Relaxed structures: amorphous Si58K24B18 oxide

A learned potential made each cell by melting and quenching, and DFT then relaxed it at 0 K.

A cell of the glass, with its volume free (B7K9O61Si23), relaxed in r2SCAN+rVV10:
100
Lattice="11.3586 0 0 0 11.3586 0 0 0 11.3586" pbc="T T T"
Si 1.723 9.904 0.237
O 8.859 5.056 0.356
O 4.291 6.65 0.455
O 0.794 8.628 0.549
K 4.978 1.013 0.68
K 1.756 2.433 0.854
Si 7.797 3.919 0.86
B 1.255 5.648 0.932
O 0.075 4.929 1.027
O 9.86 0.303 1.232
K 6.875 7.47 1.255
O 4.124 3.357 1.422
O 5.199 9.573 1.509
O 2.636 10.352 1.49
O 6.58 4.567 1.716
O 8.508 2.794 1.751
Si 3.563 6.496 1.892
O 2.169 5.603 1.956
Si 3.821 9.491 2.257
Si 5.077 4.141 2.373
O 3.221 7.958 2.482
B 9.879 0.169 2.588
O 4.594 5.691 2.833
K 6.885 10.473 3.126
O 10.645 10.545 3.155
O 6.603 1.682 3.305
Si 8.143 2.287 3.283
O 9.095 0.929 3.384
K 0.54 7.245 3.586
O 3.839 10.152 3.735
O 5.172 3.508 3.86
O 7.354 8.037 3.939
O 8.351 3.384 4.38
O 4.231 1.194 4.75
Si 5.667 2.11 4.718
Si 10.699 10.082 4.718
K 6.774 5.503 4.83
O 9.688 8.836 4.941
O 0.804 9.525 5.013
Si 3.841 10.988 5.1
K 2.805 3.953 5.177
Si 8.095 8.529 5.231
O 0.703 5.423 5.514
O 6.668 1.039 5.649
O 10.334 11.349 5.697
O 7.6 9.951 5.888
O 5.047 10.366 6.004
O 2.537 10.779 6.008
O 5.518 3.142 6.079
K 10.066 3.558 6.169
Si 6.482 10.993 6.379
O 7.988 7.441 6.456
Si 1.51 9.444 6.584
O 0.906 7.819 6.692
Si 0.426 6.282 6.816
O 10.151 6.172 7.16
Si 10.595 11.297 7.291
Si 5.272 3.571 7.572
O 0.507 10.374 7.56
Si 8.855 6.915 7.72
O 5.764 5.12 7.76
O 2.662 9.079 7.764
O 10.698 1.461 7.903
O 3.681 3.384 7.903
O 6.397 11.191 8
O 1.056 5.477 8.128
O 9.315 10.697 8.097
K 3.523 0.159 8.431
O 7.865 5.91 8.528
O 6.122 2.677 8.604
B 6.511 5.79 8.713
O 9.288 8.111 8.711
O 8.726 2.41 8.803
B 9.894 1.723 9.009
B 0.68 4.697 9.169
Si 2.389 8.423 9.212
Si 9.035 9.579 9.25
B 6.968 11.012 9.211
O 3.513 7.262 9.352
Si 3.134 3.377 9.49
Si 7.299 2.287 9.596
O 1.516 3.693 9.594
O 0.869 7.989 9.567
O 7.455 9.791 9.606
O 10.783 4.748 9.793
O 5.921 6.311 9.831
O 7.084 0.728 10.074
O 3.863 4.7 10.101
O 3.406 2 10.183
O 10.214 1.278 10.251
Si 4.32 6.217 10.254
O 2.709 9.627 10.317
O 9.908 9.992 10.54
O 7.196 3.217 10.888
B 0.531 7.564 10.912
O 10.52 7.05 11.107
Si 10.355 5.451 11.204
O 1.492 6.432 11.221
Si 10.537 11.338 11.171
O 0.785 11.225 11.298

A cell of the glass, with its volume free (B7K9O59Si22), relaxed in r2SCAN+rVV10:
97
Lattice="11.6615 0 0 0 11.6615 0 0 0 11.6615" pbc="T T T"
B 2.297 2.573 0.511
K 6.105 5.278 0.536
O 8.917 9.536 0.455
B 4.566 1.359 0.615
Si 10.452 10.121 0.727
O 11.375 8.701 0.822
K 8.469 1.269 0.89
O 3.568 2.241 0.916
O 1.645 3.617 1.071
K 9.575 5.276 1.122
O 4.806 0.273 1.413
O 10.495 11.107 1.926
K 7.023 8.811 2.397
Si 1.32 4.138 2.585
O 11.578 4.795 2.809
K 1.255 7.539 2.893
Si 5.018 0.296 3.024
O 2.526 5.205 2.985
O 7.674 6.273 3.02
O 5.154 5.345 3.103
O 6.582 0.631 3.243
O 8.62 2.359 3.493
O 1.638 2.749 3.455
O 4.748 10.472 3.608
O 3.925 1.277 3.66
K 10.953 1.082 3.79
Si 3.804 5.114 3.99
Si 6.43 6.033 3.957
Si 7.548 1.513 4.265
Si 2.935 2.345 4.347
K 9.506 4.767 4.517
O 5.774 7.377 4.626
O 3.807 3.642 4.663
O 3.588 8.432 4.773
Si 3.966 9.969 4.943
O 6.412 2.292 5.159
O 6.692 4.955 5.169
O 3.749 6.14 5.201
O 2.604 10.833 5.167
O 8.287 0.425 5.27
B 4.475 7.366 5.348
O 2.314 1.726 5.697
Si 6.632 3.618 6.047
Si 2.034 0.248 6.236
O 4.875 10.19 6.285
O 0.431 11.652 6.26
O 10.074 10.489 6.365
Si 8.846 11.541 6.66
O 8.054 3.429 6.779
O 4.716 7.624 6.808
B 11.237 10.889 6.999
O 8.992 5.878 7.116
O 5.494 3.803 7.201
Si 4.737 9.071 7.48
O 7.712 10.752 7.464
O 9.579 0.968 7.608
O 2.639 0.157 7.705
Si 8.957 4.446 7.734
O 10.314 3.515 7.843
K 10.49 7.768 7.752
O 11.479 10.46 8.262
B 5.191 3.199 8.377
O 3.416 9.426 8.379
K 6.541 6.437 8.499
O 5.972 9.2 8.531
Si 10.152 2.101 8.615
O 5.666 1.94 8.661
O 0.363 6.136 8.761
O 2.293 3.05 8.937
Si 7.222 10.17 8.88
Si 3.017 10.887 8.96
O 11.642 1.626 9.111
O 8.24 4.408 9.23
O 4.463 3.96 9.276
B 3.097 4.081 9.407
O 8.346 9.245 9.574
O 4.236 11.584 9.726
Si 5.557 0.83 9.836
Si 0.285 10.25 9.802
O 6.81 11.454 9.807
O 9.155 2.28 9.884
Si 1.014 2.614 9.876
Si 0.902 5.449 10.034
O 0.366 8.642 9.957
O 1.785 10.814 9.986
O 2.562 5.139 10.078
B 8.442 3.469 10.265
O 0.245 3.955 10.354
O 9.81 7.44 10.799
O 10.929 10.797 10.927
Si 8.459 8.393 11.006
Si 11.383 7.737 11.133
O 1.709 1.867 11.151
O 5.444 1.607 11.251
O 0.556 6.38 11.407
O 7.181 7.583 11.401
O 8.019 3.642 11.492

A cell of the glass, with its volume free (B7K9O59Si22), relaxed in r2SCAN+rVV10:
97
Lattice="11.175 0 0 0 11.175 0 0 0 11.175" pbc="T T T"
O 3.562 7.832 0.126
O 0.478 4.716 0.441
B 9.426 1.445 0.494
O 8.311 2.178 0.752
O 6.527 4.2 0.809
O 8.398 8.163 1.007
K 6.861 10.649 1.009
B 2.698 7.321 1.067
O 2.724 5.972 1.248
K 2.069 0.943 1.404
O 10.137 0.963 1.592
Si 1.655 4.726 1.594
K 8.966 5.099 1.788
O 1.95 8.193 1.795
O 2.437 3.44 1.95
Si 9.077 8.485 2.431
O 10.615 8.013 2.472
O 4.879 10.77 2.633
K 4.887 4.687 2.793
O 0.76 5.374 2.848
O 9.014 10.078 2.75
O 5.978 8.71 2.935
Si 9.494 0.442 3.004
Si 0.927 8.402 3.002
O 5.788 2.108 3.205
B 4.792 9.433 3.258
O 8.17 1.233 3.399
O 8.254 7.587 3.498
O 0.941 9.934 3.486
Si 4.874 0.836 3.661
O 3.342 1.353 3.799
O 7.765 3.954 3.763
Si 7.254 2.496 3.902
O 3.831 9.05 4.025
Si 6.732 7.895 4.149
O 10.565 0.618 4.203
Si 1.162 5.883 4.304
O 1.208 7.484 4.327
O 6.076 6.618 4.777
Si 0.468 10.732 4.815
O 2.518 5.227 5.017
O 5.523 0.301 5.075
O 1.449 2.801 5.095
Si 2.541 1.617 5.176
O 7.135 9.05 5.256
O 0.178 5.129 5.409
K 8.779 5.762 5.43
O 1.708 0.283 5.524
O 7.007 2.131 5.529
B 6.551 0.856 5.783
Si 1.487 4.209 5.879
O 10.921 9.805 5.898
O 3.735 2.025 6.202
K 3.826 7.648 6.235
K 5.839 4.539 6.531
O 7.256 0.113 6.69
Si 7.366 9.65 6.706
O 8.828 9.344 7.283
O 1.657 4.028 7.421
Si 10.399 9.699 7.436
B 3.759 1.647 7.527
O 6.219 9.072 7.69
K 8.879 2.175 7.75
O 8.124 5.215 7.766
O 2.607 1.329 8.13
O 4.993 1.627 8.155
O 4.013 5.038 8.226
O 0.067 8.554 8.17
O 10.627 11.13 8.239
Si 2.634 4.449 8.704
Si 8.645 5.115 9.239
O 4.257 8.581 9.217
Si 5.734 9.225 9.223
O 10.28 5.019 9.399
O 1.734 5.598 9.449
B 2.464 1.735 9.541
Si 5.054 1.095 9.716
O 2.644 3.164 9.683
O 1.925 8.582 9.708
O 5.698 10.761 9.723
Si 11.114 0.291 9.795
Si 0.179 8.566 9.842
O 8.056 3.701 9.861
O 9.511 8.668 9.87
O 1.156 1.296 10.007
B 3.167 8.361 10.077
O 6.807 8.493 10.199
O 3.573 1.06 10.334
Si 0.349 5.605 10.257
O 8.196 6.307 10.307
O 9.789 1.091 10.403
K 5.233 5.842 10.401
O 6.164 1.944 10.513
Si 8.314 7.912 10.563
O 0.201 10.075 10.572
O 0.101 7.148 10.698
Si 7.178 3.089 11.103

A cell of the glass, with its volume free (B7K9O59Si22), relaxed in r2SCAN+rVV10:
97
Lattice="11.6916 0 0 0 11.6916 0 0 0 11.6916" pbc="T T T"
O 1.012 6.476 0.209
O 0.248 10.904 0.21
O 8.093 6.336 0.278
O 1.592 1.476 0.479
Si 6.747 7.184 0.547
Si 1.207 9.642 0.46
O 4.159 8.414 0.615
O 8.009 10.824 0.71
Si 9.42 5.668 0.948
Si 6.282 2.296 1.086
O 5.482 3.769 1.133
O 7.016 8.667 1.083
O 2.623 10.128 1.128
B 7.019 10.106 1.106
O 10.362 6.892 1.446
Si 0.273 7.059 1.547
B 3.58 9.222 1.535
O 0.493 8.685 1.566
O 5.906 6.395 1.693
O 5.792 10.6 1.681
O 7.67 2.585 1.941
O 5.332 1.292 2.022
K 10.024 10.393 2.182
O 1.084 4.172 2.327
O 9.033 4.848 2.291
Si 5.515 4.932 2.257
B 5.229 11.662 2.334
K 2.46 2.013 2.826
O 4.069 5.055 2.945
O 0.872 6.51 2.932
O 3.827 9.057 2.882
Si 8.048 3.776 2.972
B 1.254 5.143 3.156
O 6.656 4.56 3.356
O 4.322 11.353 3.352
K 7.018 8.003 3.841
B 4.045 10.07 3.778
O 8.582 10.173 4.218
O 8.671 3.201 4.343
O 1.937 5.056 4.417
Si 3.535 5.09 4.482
O 7.368 0.94 4.678
O 3.978 9.779 5.129
Si 7.685 11.076 5.121
O 4.152 3.785 5.228
O 4.052 6.43 5.228
O 6.209 10.394 5.227
Si 7.846 2.304 5.42
K 1.406 7.581 5.651
B 5.105 10.056 5.909
O 6.638 3.199 5.989
O 6.325 7.526 6.233
Si 5.193 3.716 6.479
Si 5.026 6.718 6.543
O 8.804 1.848 6.648
O 8.26 11.203 6.683
B 8.91 0.599 7.195
O 5.286 5.201 7.155
O 10.98 7.492 7.167
K 8.599 8.414 7.308
O 5.071 9.981 7.275
O 0.224 4.985 7.372
O 3.982 7.558 7.548
O 4.688 2.675 7.575
O 11.541 2.282 7.666
O 0.543 11.453 7.934
O 2.999 0.798 7.979
O 2.585 9.818 8.042
O 2.185 3.359 8.097
Si 4.024 9.07 8.119
Si 0.599 3.639 8.188
Si 11.324 6.337 8.158
O 9.718 0.405 8.284
Si 11.236 0.93 8.491
Si 3.394 2.326 8.527
Si 2.054 11.287 8.498
O 10.111 5.829 9.147
O 0.891 6.732 9.191
O 9.019 3.375 9.645
K 6.391 3.789 9.695
O 0.047 3.886 9.711
O 4.475 9.047 9.697
O 3.762 2.44 10.036
Si 10.155 4.39 9.979
O 11.496 1.066 10.092
O 2.033 11.415 10.124
O 3.19 6.823 10.46
Si 1.584 7.173 10.536
Si 4.392 7.853 10.803
O 1.461 8.774 10.809
K 4.582 0.169 10.893
O 5.848 7.134 10.87
K 8.909 1.121 10.989
Si 0.967 0.521 11.127
O 6.502 1.791 11.332
K 2.106 3.891 11.567
O 10.187 4.763 11.588

A cell of the glass, with its volume free (B6K10O60Si23), relaxed in r2SCAN+rVV10:
99
Lattice="11.8428 0 0 0 11.8428 0 0 0 11.8428" pbc="T T T"
Si 8.121 10.609 0.004
O 2.844 1.769 0.068
O 6.538 10.415 0.13
O 0.536 2.742 0.582
O 4.446 6.297 0.582
O 4.02 10.173 0.639
O 5.119 0.705 0.703
O 9.109 2.222 1.153
Si 5.351 10.949 1.158
K 1.808 5.171 1.339
O 8.738 10.209 1.439
O 10.675 8.884 1.83
B 10.021 10.062 1.9
O 0.931 0.675 2.126
Si 0.539 2.302 2.187
O 1.149 7.392 2.173
K 3.582 8.199 2.244
K 6.629 3.267 2.271
B 9.506 2.133 2.526
O 10.52 11.179 2.516
Si 0.185 8.472 2.721
O 5.587 10.819 2.695
O 10.863 2.414 2.752
O 0.953 9.948 2.946
Si 0.214 11.387 3.026
K 3.427 0.744 3.085
O 1.572 3.085 3.085
O 8.643 1.924 3.49
K 7.841 11.142 3.983
O 11.344 8.056 4.162
O 5.672 4.268 4.448
O 0.178 0.144 4.513
O 8.687 8.345 4.628
O 7.446 6.313 4.811
Si 10.214 8.557 5.176
K 3.2 3.726 5.28
B 7.767 7.55 5.292
K 11.622 2.773 5.365
O 4.193 1.236 5.525
Si 6.396 5.19 5.464
O 10.439 10.11 5.545
B 5.372 0.83 5.727
Si 11.44 11.383 5.936
O 6.527 0.415 5.971
K 8.548 1.924 6.243
O 5.393 6.137 6.422
O 7.181 8.05 6.445
O 10.255 7.59 6.489
O 1.009 10.703 6.496
O 7.298 4.393 6.636
O 10.718 0.657 6.736
O 1.648 2.703 7.161
Si 6.167 7.192 7.396
O 0.63 8.37 7.684
Si 1.357 9.806 7.774
K 3.08 0.704 7.918
Si 10.974 7.816 7.899
O 2.952 9.497 7.889
Si 7.378 4.698 8.23
O 5.207 8.159 8.23
Si 1.086 3.358 8.464
O 11.278 3.48 8.484
O 7.048 6.292 8.471
O 1.71 4.87 8.635
O 11.053 6.428 8.708
O 8.827 4.272 8.767
O 10.176 8.895 8.814
Si 3.762 8.507 8.907
O 6.278 3.813 9.023
O 0.902 10.701 9.032
O 2.961 7.115 9.085
Si 10.121 3.715 9.576
Si 2.276 5.836 9.785
O 1.447 2.585 9.868
O 4.878 2.006 10.23
Si 11.239 6.262 10.32
O 4.08 9.177 10.316
O 9.747 2.364 10.38
Si 10.13 8.981 10.432
Si 5.96 3.188 10.483
O 3.67 11.533 10.492
O 10.57 4.835 10.682
O 3.336 5.029 10.701
O 0.978 6.287 10.7
Si 0.769 10.74 10.651
O 8.628 9.458 10.809
O 10.436 7.487 11.015
O 11.186 10.042 11.028
O 0.645 0.435 11.109
K 6.274 7.797 11.128
O 7.282 2.571 11.181
B 3.423 10.195 11.153
O 8.545 0.233 11.341
Si 4.134 1.011 11.282
Si 1.331 1.879 11.303
O 1.993 9.941 11.29
Si 8.701 1.84 11.506
O 5.447 4.323 11.518
B 4.406 5.295 11.592

A cell of the glass, with its volume free (B7K9O59Si22), relaxed in r2SCAN+rVV10:
97
Lattice="11.4874 0 0 0 11.4874 0 0 0 11.4874" pbc="T T T"
O 9.325 10.39 0.011
O 8.409 1.354 0.102
K 5.306 7.755 0.304
O 8.524 3.784 0.532
O 2.288 1.925 0.758
O 1.73 4.511 0.782
O 1.151 8.246 1.205
O 7.897 8.505 1.311
K 4.151 11.364 1.267
Si 1.934 3.174 1.692
K 10.552 5.323 1.939
O 0.519 2.971 2.446
O 5.906 10.029 2.384
O 10.697 9.543 2.452
Si 7.237 9.246 2.625
O 3.129 3.518 2.726
Si 0.56 8.654 2.661
O 8.473 10.194 3.19
B 9.828 10.25 3.247
O 0.108 7.331 3.468
O 1.77 9.383 3.453
O 4.781 1.602 3.611
K 7.701 5.264 3.668
O 7.007 7.953 3.656
Si 11.298 2.874 3.929
O 9.749 3.065 3.877
O 3.119 0.005 4.011
Si 4.02 3.01 3.964
O 10.346 11.118 4.193
B 4.38 0.471 4.314
K 7.706 1.231 4.368
O 5.142 4.083 4.352
Si 2.364 10.212 4.71
O 0.578 1.633 4.773
B 6.227 7.938 4.784
O 0.658 3.979 4.927
Si 10.99 7.301 5.041
O 9.779 6.314 5.088
O 5.699 6.719 5.144
O 5.201 11.442 5.247
O 3.065 2.708 5.26
O 10.625 8.881 5.418
Si 11 10.457 5.528
Si 1.487 2.719 5.608
O 6.09 9.023 5.579
O 3.498 9.494 5.592
B 5.792 4.093 5.654
O 1.12 10.61 5.662
O 6.899 3.459 5.868
B 4.716 6.143 5.938
O 0.845 7.02 5.937
O 3.485 6.692 6.038
Si 4.949 10.06 6.164
K 9.316 4.114 6.312
O 5.081 4.955 6.537
O 10.295 11.229 6.782
Si 2.085 6.654 6.861
O 1.307 2.623 7.225
O 1.933 5.129 7.433
O 5.134 10.287 7.685
Si 1.135 3.935 8.144
O 2.146 7.634 8.149
O 11.024 4.266 8.314
K 6.64 8.232 8.397
Si 10.305 10.891 8.355
O 9.893 9.33 8.473
O 10.44 6.787 8.683
O 0.283 11.1 9.009
O 9.252 0.308 9.232
O 4.538 7.057 9.277
K 4.755 4.364 9.393
Si 10.363 5.328 9.361
K 5.95 0.418 9.454
Si 3.043 7.417 9.503
Si 10.261 8.164 9.522
O 8.838 4.975 9.646
O 1.693 3.802 9.669
O 2.081 1.144 10.054
O 7.225 3.047 10.328
O 0.141 8.459 10.298
Si 0.808 0.253 10.413
O 2.288 6.225 10.388
O 9.036 7.977 10.553
O 2.76 8.672 10.555
O 6.901 9.65 10.577
O 11.277 5.295 10.72
O 4.197 2.046 10.757
Si 7.7 4.624 10.774
Si 1.404 4.977 10.775
Si 9.477 0.374 10.875
B 2.945 1.78 10.961
O 10.981 0.975 11.079
O 6.619 5.668 11.098
Si 1.324 8.971 11.248
Si 8.189 9.177 11.334
B 8.06 2.638 11.357
O 1.256 10.572 11.462
